Relaxed structures: Na4SrTe2F2

Hydrostatic pressure was applied to Na4SrTe2F2. The atoms and the lattice relaxed at each pressure.

Na4SrTe2F2 (P4/mmm), unstable to distortion according to a learned potential, relaxed in r2SCAN+D3(BJ) (VASP):
{"group": "P4/mmm", "cell": {"a": 4.557, "c": 13.208}, "sites": [["F", "2g", 0, 0, 0.1873], ["Na", "4i", 0, 0.5, 0.1447], ["Sr", "1d", 0.5, 0.5, 0.5], ["Te", "1b", 0, 0, 0.5], ["Te", "1c", 0.5, 0.5, 0]]}

Na4SrTe2F2 (P4/mmm), unstable to distortion according to a learned potential, relaxed in rev-vdW-DF2 (Quantum ESPRESSO):
{"group": "P4/mmm", "cell": {"a": 4.578, "c": 13.637}, "sites": [["F", "2g", 0, 0, 0.1858], ["Na", "4i", 0, 0.5, 0.142], ["Sr", "1d", 0.5, 0.5, 0.5], ["Te", "1b", 0, 0, 0.5], ["Te", "1c", 0.5, 0.5, 0]]}

Na4SrTe2F2 (P4/mmm), at 1 GPa, relaxed in r2SCAN+D3(BJ) (VASP):
{"group": "P4/mmm", "cell": {"a": 4.513, "c": 12.024}, "sites": [["F", "2g", 0, 0, 0.2004], ["Na", "4i", 0, 0.5, 0.1575], ["Sr", "1d", 0.5, 0.5, 0.5], ["Te", "1b", 0, 0, 0.5], ["Te", "1c", 0.5, 0.5, 0]]}

Na4SrTe2F2 (P4/mmm), at 1 GPa, relaxed in rev-vdW-DF2 (Quantum ESPRESSO):
{"group": "P4/mmm", "cell": {"a": 4.535, "c": 12.18}, "sites": [["F", "2g", 0, 0, 0.2023], ["Na", "4i", 0, 0.5, 0.1574], ["Sr", "1d", 0.5, 0.5, 0.5], ["Te", "1b", 0, 0, 0.5], ["Te", "1c", 0.5, 0.5, 0]]}

Na4SrTe2F2 (P4/mmm), at 2 GPa, relaxed in r2SCAN+D3(BJ) (VASP):
{"group": "P4/mmm", "cell": {"a": 4.488, "c": 11.462}, "sites": [["F", "2g", 0, 0, 0.2038], ["Na", "4i", 0, 0.5, 0.163], ["Sr", "1d", 0.5, 0.5, 0.5], ["Te", "1b", 0, 0, 0.5], ["Te", "1c", 0.5, 0.5, 0]]}

Na4SrTe2F2 (P4/mmm), at 2 GPa, relaxed in rev-vdW-DF2 (Quantum ESPRESSO):
{"group": "P4/mmm", "cell": {"a": 4.505, "c": 11.589}, "sites": [["F", "2g", 0, 0, 0.2066], ["Na", "4i", 0, 0.5, 0.1634], ["Sr", "1d", 0.5, 0.5, 0.5], ["Te", "1b", 0, 0, 0.5], ["Te", "1c", 0.5, 0.5, 0]]}

Na4SrTe2F2 (P4/mmm), at 4 GPa, relaxed in r2SCAN+D3(BJ) (VASP):
{"group": "P4/mmm", "cell": {"a": 4.45, "c": 10.725}, "sites": [["F", "2g", 0, 0, 0.2051], ["Na", "4i", 0, 0.5, 0.17], ["Sr", "1d", 0.5, 0.5, 0.5], ["Te", "1b", 0, 0, 0.5], ["Te", "1c", 0.5, 0.5, 0]]}

Na4SrTe2F2 (P4/mmm), at 4 GPa, relaxed in rev-vdW-DF2 (Quantum ESPRESSO):
{"group": "P4/mmm", "cell": {"a": 4.462, "c": 10.823}, "sites": [["F", "2g", 0, 0, 0.2083], ["Na", "4i", 0, 0.5, 0.1709], ["Sr", "1d", 0.5, 0.5, 0.5], ["Te", "1b", 0, 0, 0.5], ["Te", "1c", 0.5, 0.5, 0]]}
